Relaxed structures: P63/mmc MoTe2(0001) on Pmc21 AlGaN2(010) [wurtzite (10-10)]

3 cells of MoTe2(0001) on 2 of AlGaN2(010), with [01-10] along [10-1]; the film is strained by +2.3% and −4.3% in the plane and +1.2% along its normal. The learned potential PET-MAD placed the film on the substrate, for up to three pairs of terminations. DFT then relaxed up to 6 Å on each side of the interface, with the rest of the substrate held and the rest of the film rigid, and the same atoms of each slab alone.

The interface (16 Al, 16 Ga, 12 Mo, 32 N and 24 Te atoms), relaxed in r2SCAN+rVV10:
100
Lattice="3.1415 5.0877 0 -3.1415 5.0877 0 0 0 61.44" pbc="T T F"
N 0 1.965 6.855
N 0 7.053 6.855
Ga 0 0.17 7.069
Ga 0 5.258 7.069
Al -1.57 7.619 7.618
Al 1.572 7.619 7.618
N -1.57 4.422 7.724
N 1.571 4.422 7.724
Al -1.571 5.1 9.544
Al 1.571 5.1 9.544
N -1.571 6.983 9.46
N 1.57 6.983 9.46
Ga -0.001 2.53 10.387
N 0 4.499 10.369
Ga -0.001 7.618 10.387
N 0 9.587 10.369
Ga 0 0.002 12.227
Ga 0 5.09 12.227
N 0 1.963 12.256
N 0 7.051 12.256
Al -1.571 2.544 13.128
Al 1.571 2.544 13.128
N -1.571 4.433 13.165
N 1.571 4.433 13.165
Al -1.571 5.088 14.93
Al 1.571 5.088 14.93
N -1.571 6.976 14.893
N 1.571 6.976 14.893
Ga 0 2.546 15.832
N 0 4.507 15.802
Ga 0 7.634 15.832
N 0 9.595 15.802
Ga 0 0.002 17.662
N 0 1.963 17.691
Ga 0 5.09 17.662
N 0 7.051 17.691
Al -1.571 2.544 18.563
Al 1.571 2.544 18.563
N -1.571 4.433 18.6
N 1.571 4.433 18.6
N -1.571 6.976 20.328
N 1.571 6.976 20.328
Al -1.571 5.088 20.366
Al 1.571 5.088 20.366
N 0 4.507 21.238
N 0 9.595 21.238
Ga 0 2.546 21.267
Ga 0 7.634 21.267
N -0.002 1.955 23.124
Ga -0.002 5.079 23.103
N -0.004 7.044 23.124
Ga -0.004 10.166 23.104
Al -1.574 2.555 23.956
Al 1.567 2.554 23.96
N -1.573 4.438 24.024
N 1.566 4.437 24.026
N -1.576 6.954 25.775
N 1.564 6.956 25.76
Al -1.577 5.061 25.856
Al 1.563 5.063 25.86
Ga -0.008 2.67 26.476
Ga -0.005 7.764 26.47
N -0.008 4.485 26.627
N -0.007 9.576 26.617
Te 1.541 3.189 29.585
Te -1.604 4.916 29.587
Te 1.541 6.607 29.554
Mo -0.535 3.21 31.379
Mo 2.612 4.909 31.369
Mo -0.516 6.594 31.395
Te 1.536 3.212 33.18
Te -1.612 4.902 33.187
Te 1.545 6.598 33.19
Te -0.503 3.208 36.688
Te 2.639 4.904 36.688
Te -0.503 6.6 36.688
Mo 1.566 3.207 38.499
Mo -1.575 4.903 38.499
Mo 1.566 6.599 38.499
Te -0.504 3.207 40.311
Te 2.638 4.902 40.311
Te -0.504 6.598 40.311
Te 1.56 3.205 43.894
Te -1.581 4.901 43.894
Te 1.56 6.597 43.894
Mo -0.51 3.205 45.704
Mo 2.632 4.901 45.704
Mo -0.51 6.597 45.704
Te 1.561 3.205 47.515
Te -1.581 4.901 47.515
Te 1.561 6.597 47.515
Te -0.453 3.211 51.014
Te 2.688 4.906 51.014
Te -0.453 6.602 51.014
Mo 1.613 3.21 52.822
Mo -1.528 4.906 52.822
Mo 1.613 6.602 52.822
Te -0.455 3.209 54.627
Te 2.686 4.905 54.627
Te -0.455 6.601 54.627

The strained slab of P63/mmc MoTe2(0001) alone (12 Mo and 24 Te atoms), relaxed in r2SCAN+rVV10:
36
Lattice="3.1415 5.0877 0 -3.1415 5.0877 0 0 0 38.4" pbc="T T F"
Te 1.533 3.21 6.671
Te -1.608 4.906 6.671
Te 1.533 6.602 6.671
Mo -0.53 3.21 8.475
Mo 2.612 4.906 8.475
Mo -0.53 6.602 8.475
Te 1.535 3.21 10.282
Te -1.607 4.906 10.282
Te 1.535 6.602 10.282
Te -0.479 3.213 13.79
Te 2.662 4.909 13.79
Te -0.479 6.604 13.79
Mo 1.59 3.211 15.601
Mo -1.552 4.907 15.601
Mo 1.59 6.603 15.601
Te -0.48 3.211 17.413
Te 2.661 4.907 17.413
Te -0.48 6.603 17.413
Te 1.584 3.21 20.996
Te -1.558 4.906 20.996
Te 1.584 6.601 20.996
Mo -0.486 3.21 22.807
Mo 2.655 4.906 22.807
Mo -0.486 6.602 22.807
Te 1.584 3.21 24.617
Te -1.557 4.905 24.617
Te 1.584 6.601 24.617
Te -0.43 3.215 28.116
Te 2.712 4.911 28.116
Te -0.43 6.607 28.116
Mo 1.637 3.214 29.924
Mo -1.505 4.91 29.924
Mo 1.637 6.606 29.924
Te -0.432 3.213 31.729
Te 2.71 4.909 31.729
Te -0.432 6.605 31.729
